Relaxed structures from a DFT study of these cases:
- a 2-atom Pt cluster on bare GaN(10-10)
- a single Pt adatom on bare GaN(10-10)
- a 3-atom Pt cluster on bare GaN(10-10)
- a 4-atom Pt cluster on bare GaN(10-10)
- a 5-atom Pt cluster on bare GaN(10-10)
- a 6-atom Pt cluster on bare GaN(10-10)

They can include metastable forms and reference structures, such as a clean host or a free molecule. Learned potentials proposed many of the starting structures, and made any amorphous part.

A slab (Ga48N48Pt6), relaxed in r2SCAN+rVV10 with the first 48 atoms held:
102
Lattice="10.8451 0 0 -4.9375 9.0948 0 0 0 27.6" pbc="T T F"
N 8.517 0.959 2
N 0.464 2.475 2
N 3.256 3.991 2
N 6.048 5.507 2
N -2.005 7.022 2
N 0.787 8.538 2
Ga 1.319 0.9 2.248
Ga 4.111 2.416 2.248
Ga 6.903 3.932 2.248
Ga -1.15 5.448 2.248
Ga 1.642 6.964 2.248
Ga 4.434 8.479 2.248
Ga 6.825 0.746 2.797
Ga -1.228 2.262 2.797
Ga 1.564 3.778 2.797
Ga 4.356 5.293 2.797
Ga -3.697 6.809 2.797
Ga -0.904 8.325 2.797
N 3.105 0.939 2.882
N 5.898 2.455 2.882
N -2.156 3.97 2.882
N 0.637 5.486 2.882
N 3.429 7.002 2.882
N -4.624 8.518 2.882
N 7.118 0.207 4.729
N -0.935 1.723 4.729
N 1.857 3.238 4.729
N 4.649 4.754 4.729
N -3.404 6.27 4.729
N -0.612 7.786 4.729
Ga -0.011 0.02 4.779
Ga 2.781 1.536 4.779
Ga 5.573 3.052 4.779
Ga -2.48 4.567 4.779
Ga 0.312 6.083 4.779
Ga 3.105 7.599 4.779
N 1.699 0.199 5.649
Ga 8.215 1.514 5.622
N 4.491 1.715 5.649
Ga 0.162 3.03 5.622
N 7.284 3.231 5.649
Ga 2.955 4.546 5.622
N -0.77 4.747 5.649
Ga 5.747 6.062 5.622
N 2.023 6.263 5.649
Ga -2.306 7.578 5.622
N 4.815 7.778 5.649
Ga 0.486 9.093 5.622
N 0.782 8.54 7.447
Ga 1.394 0.756 7.514
N 8.527 0.962 7.456
Ga 4.185 2.271 7.506
N 0.457 2.471 7.489
Ga 6.985 3.801 7.513
N 3.263 3.988 7.485
Ga -1.078 5.301 7.514
N 6.065 5.519 7.504
Ga 1.705 6.828 7.495
N -2.013 7.01 7.465
Ga 4.517 8.341 7.497
Ga 6.803 0.793 8.311
Ga -0.935 8.354 8.339
N 3.09 0.978 8.412
Ga 9.582 2.285 8.379
N 5.873 2.501 8.418
Ga 1.556 3.793 8.354
N 8.664 4 8.441
Ga 4.361 5.303 8.354
N 0.64 5.496 8.404
Ga -3.673 6.84 8.423
N 3.426 6.996 8.387
N 6.203 8.524 8.411
N 7.147 0.177 10.076
N -0.625 7.735 10.109
N 9.931 1.681 10.227
Ga 3.112 7.589 10.219
Ga 0.072 0.008 10.301
Ga 2.792 1.46 10.349
Ga 5.599 2.987 10.332
N 1.89 3.225 10.272
N 4.654 4.745 10.304
Ga 0.25 6.045 10.288
N -3.359 6.287 10.34
Ga -2.458 4.55 10.376
Ga 0.087 3.134 10.889
Ga 2.871 4.68 10.947
Ga 0.514 9.011 10.937
Ga 5.722 6.181 10.959
Ga 8.217 1.412 11.09
N 4.514 1.645 11.13
N 1.699 0.195 11.151
N 7.304 3.194 11.152
N -0.755 4.716 11.155
N 1.976 6.304 11.178
N 4.808 7.797 11.173
Ga -2.238 7.706 11.253
Pt 1.618 7.598 12.807
Pt 3.883 8.681 12.813
Pt 5.203 1.019 13.053
Pt 7.287 2.388 13.083
Pt -0.896 7.824 13.288
Pt 7.105 0.299 14.631

A slab (Ga48N48Pt6), relaxed in PBEsol with the first 48 atoms held:
102
Lattice="10.8451 0 0 -4.9375 9.0948 0 0 0 27.6" pbc="T T F"
N 8.517 0.959 2
N 0.464 2.475 2
N 3.256 3.991 2
N 6.048 5.507 2
N -2.005 7.022 2
N 0.787 8.538 2
Ga 1.319 0.9 2.248
Ga 4.111 2.416 2.248
Ga 6.903 3.932 2.248
Ga -1.15 5.448 2.248
Ga 1.642 6.964 2.248
Ga 4.434 8.479 2.248
Ga 6.825 0.746 2.797
Ga -1.228 2.262 2.797
Ga 1.564 3.778 2.797
Ga 4.356 5.293 2.797
Ga -3.697 6.809 2.797
Ga -0.904 8.325 2.797
N 3.105 0.939 2.882
N 5.898 2.455 2.882
N -2.156 3.97 2.882
N 0.637 5.486 2.882
N 3.429 7.002 2.882
N -4.624 8.518 2.882
N 7.118 0.207 4.729
N -0.935 1.723 4.729
N 1.857 3.238 4.729
N 4.649 4.754 4.729
N -3.404 6.27 4.729
N -0.612 7.786 4.729
Ga -0.011 0.02 4.779
Ga 2.781 1.536 4.779
Ga 5.573 3.052 4.779
Ga -2.48 4.567 4.779
Ga 0.312 6.083 4.779
Ga 3.105 7.599 4.779
N 1.699 0.199 5.649
Ga 8.215 1.514 5.622
N 4.491 1.715 5.649
Ga 0.162 3.03 5.622
N 7.284 3.231 5.649
Ga 2.955 4.546 5.622
N -0.77 4.747 5.649
Ga 5.747 6.062 5.622
N 2.023 6.263 5.649
Ga -2.306 7.578 5.622
N 4.815 7.778 5.649
Ga 0.486 9.093 5.622
N 8.518 0.957 7.435
Ga 1.397 0.76 7.515
Ga 4.161 2.268 7.505
N 0.476 2.478 7.472
Ga 6.975 3.799 7.494
N 3.238 3.988 7.504
Ga -1.053 5.325 7.505
N 6.047 5.509 7.489
Ga 1.717 6.822 7.514
N -1.994 7.036 7.504
Ga 4.506 8.347 7.497
N 0.778 8.529 7.472
Ga 6.814 0.779 8.334
Ga 9.595 2.29 8.335
N 5.87 2.483 8.366
Ga 1.531 3.781 8.428
N -2.164 4.008 8.366
Ga 4.353 5.309 8.388
Ga 7.137 6.821 8.388
N 3.432 7.012 8.412
Ga -0.89 8.354 8.428
N 6.211 8.521 8.413
N 3.077 0.953 8.459
N 0.64 5.518 8.458
N 7.174 0.194 10.104
N 9.889 1.669 10.106
Ga 5.5 2.968 10.243
Ga -2.369 4.584 10.242
N 1.835 3.194 10.333
N 4.633 4.735 10.274
N -3.381 6.273 10.275
Ga 3.149 7.581 10.27
N -0.563 7.78 10.332
Ga 5.887 9.068 10.271
Ga 2.838 1.513 10.377
Ga 0.301 6.024 10.376
N 7.261 3.275 10.928
Ga 2.879 4.627 10.973
Ga -2.333 7.684 10.973
Ga 8.199 1.545 11.086
Ga 5.551 0.074 11.189
N 4.534 1.655 11.162
Ga 0.028 2.966 11.192
N -0.743 4.68 11.161
N 4.874 7.667 11.245
N 1.688 0.202 11.266
Ga 5.823 5.919 11.301
N 2.027 6.274 11.265
Pt 6.931 3.892 12.728
Pt 4.183 8.943 12.732
Pt 0.487 1.021 12.752
Pt 1.995 7.727 12.753
Pt 6.854 1.197 13.283
Pt 9.22 2.471 13.297

A slab (Ga48N48Pt6), relaxed in rev-vdW-DF2 with the first 48 atoms held:
102
Lattice="10.8451 0 0 -4.9375 9.0948 0 0 0 27.6" pbc="T T F"
N 8.517 0.959 2
N 0.464 2.475 2
N 3.256 3.991 2
N 6.048 5.507 2
N -2.005 7.022 2
N 0.787 8.538 2
Ga 1.319 0.9 2.248
Ga 4.111 2.416 2.248
Ga 6.903 3.932 2.248
Ga -1.15 5.448 2.248
Ga 1.642 6.964 2.248
Ga 4.434 8.479 2.248
Ga 6.825 0.746 2.797
Ga -1.228 2.262 2.797
Ga 1.564 3.778 2.797
Ga 4.356 5.293 2.797
Ga -3.697 6.809 2.797
Ga -0.904 8.325 2.797
N 3.105 0.939 2.882
N 5.898 2.455 2.882
N -2.156 3.97 2.882
N 0.637 5.486 2.882
N 3.429 7.002 2.882
N -4.624 8.518 2.882
N 7.118 0.207 4.729
N -0.935 1.723 4.729
N 1.857 3.238 4.729
N 4.649 4.754 4.729
N -3.404 6.27 4.729
N -0.612 7.786 4.729
Ga -0.011 0.02 4.779
Ga 2.781 1.536 4.779
Ga 5.573 3.052 4.779
Ga -2.48 4.567 4.779
Ga 0.312 6.083 4.779
Ga 3.105 7.599 4.779
N 1.699 0.199 5.649
Ga 8.215 1.514 5.622
N 4.491 1.715 5.649
Ga 0.162 3.03 5.622
N 7.284 3.231 5.649
Ga 2.955 4.546 5.622
N -0.77 4.747 5.649
Ga 5.747 6.062 5.622
N 2.023 6.263 5.649
Ga -2.306 7.578 5.622
N 4.815 7.778 5.649
Ga 0.486 9.093 5.622
Ga 1.399 0.759 7.531
N 8.517 0.96 7.454
Ga 4.165 2.266 7.523
N 0.473 2.479 7.49
Ga 6.977 3.795 7.512
N 3.238 3.989 7.517
Ga -1.053 5.321 7.523
N 6.046 5.51 7.502
Ga 1.717 6.819 7.531
N -1.995 7.036 7.517
Ga 4.507 8.346 7.512
N 0.779 8.533 7.489
Ga 6.818 0.774 8.378
Ga 9.597 2.283 8.379
N 5.872 2.482 8.405
N -2.165 4.007 8.404
Ga 4.354 5.307 8.419
Ga 7.138 6.819 8.419
N 3.43 7.014 8.443
N 6.21 8.524 8.443
N 3.078 0.955 8.494
Ga 1.535 3.779 8.459
N 0.638 5.518 8.493
Ga -0.89 8.351 8.458
N 7.172 0.199 10.169
N 9.887 1.674 10.171
Ga 5.506 2.97 10.291
Ga -2.374 4.58 10.291
N 4.636 4.74 10.315
N -3.386 6.273 10.315
Ga 3.149 7.582 10.31
Ga 5.887 9.068 10.311
Ga 2.838 1.51 10.425
N 1.834 3.195 10.377
Ga 0.303 6.021 10.424
N -0.564 7.781 10.376
N 7.259 3.279 11.02
Ga 2.89 4.615 11.055
Ga -2.329 7.668 11.055
Ga 8.199 1.545 11.181
N 4.53 1.667 11.235
N -0.75 4.689 11.235
Ga 5.545 0.072 11.264
N 1.681 0.197 11.322
Ga 0.033 2.97 11.268
N 2.035 6.277 11.322
N 4.869 7.677 11.299
Ga 5.82 5.924 11.371
Pt 6.905 3.941 12.822
Pt 4.19 8.931 12.833
Pt 0.516 1.029 12.854
Pt 1.972 7.707 12.855
Pt 6.836 1.2 13.405
Pt 9.226 2.487 13.421

A slab (Ga48N48Pt6), relaxed in PBEsol with the first 48 atoms held:
102
Lattice="10.8451 0 0 -4.9375 9.0948 0 0 0 27.6" pbc="T T F"
N 8.517 0.959 2
N 0.464 2.475 2
N 3.256 3.991 2
N 6.048 5.507 2
N -2.005 7.022 2
N 0.787 8.538 2
Ga 1.319 0.9 2.248
Ga 4.111 2.416 2.248
Ga 6.903 3.932 2.248
Ga -1.15 5.448 2.248
Ga 1.642 6.964 2.248
Ga 4.434 8.479 2.248
Ga 6.825 0.746 2.797
Ga -1.228 2.262 2.797
Ga 1.564 3.778 2.797
Ga 4.356 5.293 2.797
Ga -3.697 6.809 2.797
Ga -0.904 8.325 2.797
N 3.105 0.939 2.882
N 5.898 2.455 2.882
N -2.156 3.97 2.882
N 0.637 5.486 2.882
N 3.429 7.002 2.882
N -4.624 8.518 2.882
N 7.118 0.207 4.729
N -0.935 1.723 4.729
N 1.857 3.238 4.729
N 4.649 4.754 4.729
N -3.404 6.27 4.729
N -0.612 7.786 4.729
Ga -0.011 0.02 4.779
Ga 2.781 1.536 4.779
Ga 5.573 3.052 4.779
Ga -2.48 4.567 4.779
Ga 0.312 6.083 4.779
Ga 3.105 7.599 4.779
N 1.699 0.199 5.649
Ga 8.215 1.514 5.622
N 4.491 1.715 5.649
Ga 0.162 3.03 5.622
N 7.284 3.231 5.649
Ga 2.955 4.546 5.622
N -0.77 4.747 5.649
Ga 5.747 6.062 5.622
N 2.023 6.263 5.649
Ga -2.306 7.578 5.622
N 4.815 7.778 5.649
Ga 0.486 9.093 5.622
N 0.782 8.54 7.448
Ga 1.395 0.756 7.519
N 8.528 0.962 7.458
Ga 4.186 2.272 7.511
N 0.457 2.472 7.491
Ga 6.983 3.801 7.517
N 3.263 3.989 7.488
Ga -1.078 5.3 7.52
N 6.065 5.52 7.507
Ga 1.706 6.828 7.5
N -2.014 7.009 7.467
Ga 4.517 8.34 7.502
Ga 6.802 0.794 8.313
Ga -0.936 8.354 8.342
N 3.091 0.98 8.422
Ga 9.583 2.285 8.385
N 5.873 2.503 8.432
Ga 1.557 3.792 8.363
Ga 4.362 5.301 8.364
N 0.641 5.497 8.412
Ga -3.672 6.838 8.432
N 3.427 6.995 8.399
N 6.203 8.524 8.42
N 8.662 4 8.452
N 7.145 0.177 10.078
N -0.628 7.733 10.113
N 9.931 1.679 10.234
Ga 3.113 7.59 10.236
Ga 0.075 0.007 10.312
N 1.893 3.223 10.282
N 4.654 4.745 10.316
Ga 0.249 6.044 10.299
Ga 2.795 1.458 10.362
Ga 5.6 2.986 10.351
Ga -2.46 4.547 10.389
N -3.359 6.287 10.351
Ga 0.085 3.137 10.891
Ga 0.513 9.007 10.943
Ga 2.868 4.685 10.959
Ga 5.72 6.186 10.972
Ga 8.216 1.409 11.095
N 1.697 0.199 11.173
N 4.514 1.645 11.161
N 7.303 3.197 11.188
N -0.757 4.719 11.176
N 1.97 6.31 11.207
N 4.807 7.805 11.205
Ga -2.238 7.707 11.264
Pt 1.619 7.603 12.812
Pt 3.875 8.688 12.819
Pt 5.211 1.02 13.06
Pt 7.298 2.373 13.096
Pt -0.883 7.837 13.288
Pt 7.107 0.294 14.632

A slab (Ga48N48Pt6), relaxed in rev-vdW-DF2 with the first 48 atoms held:
102
Lattice="10.8451 0 0 -4.9375 9.0948 0 0 0 27.6" pbc="T T F"
N 8.517 0.959 2
N 0.464 2.475 2
N 3.256 3.991 2
N 6.048 5.507 2
N -2.005 7.022 2
N 0.787 8.538 2
Ga 1.319 0.9 2.248
Ga 4.111 2.416 2.248
Ga 6.903 3.932 2.248
Ga -1.15 5.448 2.248
Ga 1.642 6.964 2.248
Ga 4.434 8.479 2.248
Ga 6.825 0.746 2.797
Ga -1.228 2.262 2.797
Ga 1.564 3.778 2.797
Ga 4.356 5.293 2.797
Ga -3.697 6.809 2.797
Ga -0.904 8.325 2.797
N 3.105 0.939 2.882
N 5.898 2.455 2.882
N -2.156 3.97 2.882
N 0.637 5.486 2.882
N 3.429 7.002 2.882
N -4.624 8.518 2.882
N 7.118 0.207 4.729
N -0.935 1.723 4.729
N 1.857 3.238 4.729
N 4.649 4.754 4.729
N -3.404 6.27 4.729
N -0.612 7.786 4.729
Ga -0.011 0.02 4.779
Ga 2.781 1.536 4.779
Ga 5.573 3.052 4.779
Ga -2.48 4.567 4.779
Ga 0.312 6.083 4.779
Ga 3.105 7.599 4.779
N 1.699 0.199 5.649
Ga 8.215 1.514 5.622
N 4.491 1.715 5.649
Ga 0.162 3.03 5.622
N 7.284 3.231 5.649
Ga 2.955 4.546 5.622
N -0.77 4.747 5.649
Ga 5.747 6.062 5.622
N 2.023 6.263 5.649
Ga -2.306 7.578 5.622
N 4.815 7.778 5.649
Ga 0.486 9.093 5.622
Ga 1.396 0.754 7.536
N 8.526 0.963 7.474
Ga 4.186 2.267 7.529
N 0.456 2.473 7.506
Ga 6.986 3.797 7.535
N 3.262 3.989 7.502
Ga -1.077 5.298 7.537
N 6.065 5.52 7.522
Ga 1.706 6.825 7.517
N -2.014 7.013 7.484
Ga 4.519 8.338 7.519
N 0.781 8.542 7.466
Ga 6.806 0.787 8.356
Ga 9.584 2.282 8.42
Ga 1.558 3.79 8.396
Ga 4.363 5.298 8.396
N 0.639 5.499 8.449
N 3.426 6.997 8.43
Ga -0.931 8.349 8.385
N 3.09 0.978 8.46
N 5.873 2.501 8.464
N 8.663 4.002 8.487
Ga -3.672 6.834 8.464
N 6.203 8.525 8.455
N 7.148 0.177 10.138
N -0.628 7.737 10.175
N 9.926 1.679 10.283
N 1.89 3.224 10.327
Ga 0.252 6.041 10.35
Ga 3.115 7.583 10.279
Ga 0.074 0.004 10.36
Ga 2.792 1.456 10.413
Ga 5.599 2.984 10.394
Ga -2.456 4.547 10.439
N 4.653 4.745 10.36
N -3.357 6.29 10.397
Ga 0.088 3.126 10.982
Ga 2.875 4.671 11.047
Ga 0.518 9.006 11.03
Ga 5.728 6.172 11.056
N 1.689 0.206 11.25
Ga 8.218 1.407 11.182
N 4.512 1.648 11.224
N 7.3 3.199 11.244
N -0.757 4.721 11.252
N 1.974 6.31 11.274
Ga -2.24 7.705 11.345
N 4.804 7.8 11.267
Pt 1.625 7.596 12.912
Pt 3.903 8.69 12.918
Pt 5.195 1.036 13.16
Pt 7.298 2.414 13.189
Pt -0.906 7.819 13.4
Pt 7.111 0.309 14.752
